Relaxed structures: R-3m KLaS2(10-11) on I-42d CuInS2(110)

4 cells of KLaS2(10-11) on 3 of CuInS2(110), with [01-1-1] along [1-10]; the film is strained by +4.3% and −1.4% in the plane and −0.6% along its normal. The learned potential PET-MAD placed the film on the substrate, for up to three pairs of terminations. DFT then relaxed up to 6 Å on each side of the interface, with the rest of the substrate held and the rest of the film rigid, and the same atoms of each slab alone.

The interface (36 Cu, 36 In, 20 K, 20 La and 112 S atoms), relaxed in r2SCAN+rVV10:
224
Lattice="4.4591 6.3681 0 -15.8712 6.3681 0 0 0 53.76" pbc="T T F"
S -5.731 3.769 6.547
S 1.046 3.769 6.547
S -8.048 10.137 6.547
S -1.075 0.843 6.671
S -10.17 7.211 6.671
S -3.393 7.211 6.671
Cu -0.854 2.984 7.347
In -12.204 5.997 7.279
In -5.427 5.997 7.279
In 1.35 5.997 7.279
Cu -9.948 9.352 7.347
Cu -3.172 9.352 7.347
Cu -4.719 3.312 8.529
Cu 2.058 3.312 8.529
Cu -7.037 9.68 8.529
S -9.212 3.916 8.616
S -2.435 3.916 8.616
S -11.529 10.284 8.616
In -15.804 6.399 8.696
In -9.027 6.399 8.696
In -2.251 6.399 8.696
S -13.542 7.344 8.836
S -6.765 7.344 8.836
S 0.012 7.344 8.836
S -5.639 4.064 10.522
S 1.138 4.064 10.522
S -7.957 10.432 10.522
In -1.183 3.179 10.631
Cu -12.465 6.367 10.631
Cu -5.688 6.367 10.631
Cu 1.089 6.367 10.631
In -10.278 9.547 10.631
In -3.501 9.547 10.631
S -1.186 0.704 10.756
S -10.28 7.072 10.756
S -3.504 7.072 10.756
S -13.684 7.072 12.468
S -6.908 7.072 12.468
S -0.131 7.072 12.468
Cu 0 0 12.581
In -4.547 3.184 12.581
In 2.229 3.184 12.581
Cu -9.095 6.368 12.581
Cu -2.318 6.368 12.581
In -6.865 9.552 12.581
S -9.008 4.072 12.694
S -2.231 4.072 12.694
S -11.325 10.441 12.694
S -1.072 0.888 14.411
S -10.167 7.256 14.411
S -3.39 7.256 14.411
Cu -7.936 3.184 14.524
Cu -1.159 3.184 14.524
In -12.483 6.368 14.524
In -5.706 6.368 14.524
In 1.071 6.368 14.524
Cu -10.253 9.552 14.524
S -5.749 3.888 14.637
S 1.028 3.888 14.637
S -8.066 10.256 14.637
S -9.137 3.888 16.355
S -2.36 3.888 16.355
S -11.455 10.256 16.355
In 0 0 16.468
Cu -4.547 3.184 16.468
Cu 2.229 3.184 16.468
In -9.095 6.368 16.468
In -2.318 6.368 16.468
Cu -6.865 9.552 16.468
S -13.555 7.256 16.581
S -6.778 7.256 16.581
S -0.001 7.256 16.581
S -5.619 4.072 18.298
S 1.157 4.072 18.298
S -7.937 10.441 18.298
In -7.936 3.184 18.411
In -1.159 3.184 18.411
Cu -12.483 6.368 18.411
Cu -5.706 6.368 18.411
Cu 1.071 6.368 18.411
In -10.253 9.552 18.411
S -1.202 0.704 18.524
S -10.296 7.072 18.524
S -3.519 7.072 18.524
S -13.684 7.072 20.242
S -6.908 7.072 20.242
S -0.131 7.072 20.242
Cu 0 0 20.355
In -4.547 3.184 20.355
In 2.229 3.184 20.355
Cu -9.095 6.368 20.355
Cu -2.318 6.368 20.355
In -6.865 9.552 20.355
S -9.008 4.072 20.468
S -2.231 4.072 20.468
S -11.325 10.441 20.468
S -1.072 0.888 22.185
S -10.167 7.256 22.185
S -3.39 7.256 22.185
Cu -7.936 3.184 22.298
Cu -1.159 3.184 22.298
In -12.483 6.368 22.298
In -5.706 6.368 22.298
In 1.071 6.368 22.298
Cu -10.253 9.552 22.298
S -5.749 3.888 22.411
S 1.028 3.888 22.411
S -8.066 10.256 22.411
S -9.133 3.861 24.089
S -2.385 3.865 24.124
S -11.477 10.298 24.11
In -9.04 6.319 24.162
Cu -6.838 9.484 24.213
In -0.079 0.044 24.306
Cu 2.207 3.214 24.316
Cu -4.603 3.256 24.332
In -2.326 6.353 24.255
S -13.606 7.27 24.311
S -0.013 7.305 24.321
S -6.762 7.211 24.392
S 0.998 4.154 26.044
S -7.819 10.498 26.029
In -7.833 3.21 26.11
Cu -12.405 6.417 26.074
S -10.256 7.174 26.129
In -10.089 9.651 26.087
Cu 1.134 6.492 26.151
S -3.775 7.101 26.191
In -1.331 3.188 26.278
S -5.553 4.067 26.26
S -1.132 0.701 26.482
Cu -6.024 6.356 26.488
In -13.221 9.115 27.137
Cu -2.25 5.989 27.334
Cu -8.703 6.316 27.457
S -0.283 6.748 27.9
S -9.049 4.177 28.018
S -13.384 6.937 28.048
S -11.324 10.331 28.12
Cu -15.547 6.277 28.204
S -2.456 4.014 28.332
In -6.962 9.822 28.288
In -4.709 2.728 28.418
S -6.999 7.308 28.395
K -4.101 7.575 29.421
K 1.993 5.517 29.544
S -6.561 3.467 30.019
S -11.336 4.752 30.365
S -15.531 6.571 30.498
S -3.354 1.837 30.715
La -8.42 5.718 30.821
La -12.698 7.216 30.985
La -0.725 2.635 31.191
La -4.396 4.245 31.545
S 2.002 3.341 31.944
S -9.959 7.92 31.87
S -5.886 6.654 32.062
S -1.83 5.156 32.188
K -11.057 10.97 32.794
K -7.207 9.501 32.891
K -3.068 8.075 32.963
K 0.851 6.429 33.103
S -8.833 4.716 33.577
S -12.9 6.289 33.73
S -0.959 1.607 33.853
S -4.944 3.153 34.006
La -10.264 7.081 34.624
La -14.202 8.719 34.71
La -2.262 3.993 34.827
La -6.317 5.603 34.764
S 0.311 4.79 35.681
S -3.657 6.381 35.681
S -7.625 7.974 35.681
S -11.592 9.566 35.681
K 3.016 6.241 36.551
K -0.952 7.833 36.551
K -4.919 9.425 36.551
K -8.887 11.018 36.551
S -2.705 2.915 37.422
S -6.673 4.507 37.422
S -10.641 6.099 37.422
S -14.608 7.691 37.422
La -0.1 3.756 38.364
La -4.067 5.348 38.364
La -8.035 6.94 38.364
La -12.003 8.532 38.364
S 2.503 4.596 39.307
S -1.465 6.188 39.307
S -5.433 7.78 39.307
S -9.4 9.372 39.307
K 1.24 7.64 40.177
K -2.727 9.232 40.177
K -6.695 10.824 40.177
K -10.663 12.416 40.177
S -0.513 2.722 41.048
S -4.481 4.314 41.048
S -8.449 5.906 41.048
S -12.416 7.498 41.048
La 2.094 3.533 41.989
La -1.857 5.137 41.976
La -5.842 6.717 41.989
La -9.793 8.321 41.976
S -3.203 7.622 42.85
S -11.139 10.806 42.85
S 0.783 6.024 42.882
S -7.153 9.208 42.882
K -4.888 2.7 43.815
K -12.824 5.885 43.815
K -1.025 1.168 43.888
K -8.961 4.352 43.888
S 1.711 2.547 44.718
S -2.191 4.193 44.655
S -6.225 5.731 44.718
S -10.126 7.377 44.655
La -3.541 6.664 45.444
La -11.477 9.848 45.444
La 0.425 5.183 45.527
La -7.511 8.367 45.527
S -1.045 7.356 46.438
S -8.98 10.54 46.438
S 2.99 5.646 46.482
S -4.945 8.83 46.482
K -6.716 3.715 47.233
K -14.652 6.899 47.233

The strained slab of R-3m KLaS2(10-11) alone (20 K, 20 La and 40 S atoms), relaxed in r2SCAN+rVV10:
80
Lattice="4.4591 6.3681 0 -15.8712 6.3681 0 0 0 32" pbc="T T F"
K 2.556 5.403 7.103
K -5.382 8.588 7.105
S -3.123 1.757 7.906
S -7.166 3.46 7.862
S -11.059 4.942 7.906
S -15.101 6.645 7.861
La -4.592 3.939 8.827
La -12.527 7.125 8.827
La -0.623 2.459 8.899
La -8.559 5.644 8.899
S 2.062 3.392 9.617
S -5.873 6.574 9.618
S -1.981 4.922 9.701
S -9.916 8.107 9.701
K 0.728 6.411 10.531
K -3.131 7.937 10.456
K -7.209 9.603 10.536
K -11.065 11.123 10.454
S -0.955 1.51 11.505
S -4.949 3.102 11.479
S -8.891 4.694 11.505
S -12.884 6.287 11.478
La 1.677 2.4 12.369
La -2.309 3.975 12.381
La -6.258 5.584 12.369
La -10.244 7.16 12.381
S 0.316 4.8 13.316
S -3.652 6.392 13.316
S -7.62 7.984 13.316
S -11.588 9.576 13.316
K 3.021 6.252 14.186
K -0.947 7.843 14.186
K -4.914 9.435 14.186
K -8.882 11.028 14.186
S -2.7 2.925 15.057
S -6.668 4.517 15.057
S -10.636 6.109 15.057
S -14.604 7.701 15.057
La -0.095 3.766 15.999
La -4.062 5.358 15.999
La -8.03 6.95 15.999
La -11.998 8.542 15.999
S 2.508 4.606 16.942
S -1.46 6.198 16.942
S -5.428 7.79 16.942
S -9.396 9.382 16.942
K 1.245 7.65 17.812
K -2.722 9.242 17.812
K -6.69 10.834 17.812
K -10.658 12.426 17.812
S -0.508 2.732 18.683
S -4.476 4.324 18.683
S -8.444 5.916 18.683
S -12.412 7.508 18.683
La 2.099 3.543 19.624
La -1.852 5.147 19.611
La -5.837 6.727 19.624
La -9.788 8.331 19.611
S 0.788 6.034 20.517
S -3.198 7.632 20.485
S -7.148 9.218 20.517
S -11.134 10.816 20.485
K -4.883 2.711 21.45
K -12.819 5.895 21.45
K -1.02 1.178 21.523
K -8.956 4.362 21.523
S -2.186 4.203 22.29
S -10.121 7.387 22.29
S 1.716 2.557 22.354
S -6.22 5.741 22.354
La -3.536 6.674 23.079
La -11.472 9.858 23.079
La 0.43 5.193 23.162
La -7.506 8.377 23.162
S 2.995 5.656 24.117
S -1.04 7.366 24.073
S -4.94 8.841 24.117
S -8.975 10.55 24.073
K -6.711 3.725 24.867
K -14.647 6.909 24.867
